Relaxed crystal structures

InAlP2 (I-42d), relaxed in HSE06+D3:
{"group": "I-42d", "cell": {"a": 5.621, "c": 11.191}, "sites": [["Al", "4a", 0, 0, 0], ["In", "4b", 0, 0, 0.5], ["P", "8d", 0.2231, 0.25, 0.125]]}

GaAlP2 (I-42d), relaxed in HSE06+D3:
{"group": "I-42d", "cell": {"a": 5.411, "c": 10.824}, "sites": [["Al", "4a", 0, 0, 0], ["Ga", "4b", 0, 0, 0.5], ["P", "8d", 0.2497, 0.25, 0.125]]}

ScAlP2 (I-42d), relaxed in HSE06+D3:
{"group": "I-42d", "cell": {"a": 5.842, "c": 10.413}, "sites": [["Al", "4a", 0, 0, 0], ["Sc", "4b", 0, 0, 0.5], ["P", "8d", 0.2226, 0.25, 0.125]]}

ScP (F-43m), relaxed in HSE06+D3:
{"group": "F-43m", "cell": {"a": 5.844}, "sites": [["Sc", "4a", 0, 0, 0], ["P", "4c", 0.25, 0.25, 0.25]]}

LaBP2 (I-42d), relaxed in HSE06+D3:
{"group": "I-42d", "cell": {"a": 6.425, "c": 6.644}, "sites": [["B", "4a", 0, 0, 0], ["La", "4b", 0, 0, 0.5], ["P", "8d", 0.1363, 0.25, 0.125]]}

InGaP2 (I-42d), relaxed in HSE06+D3:
{"group": "I-42d", "cell": {"a": 5.627, "c": 11.151}, "sites": [["Ga", "4a", 0, 0, 0], ["In", "4b", 0, 0, 0.5], ["P", "8d", 0.224, 0.25, 0.125]]}
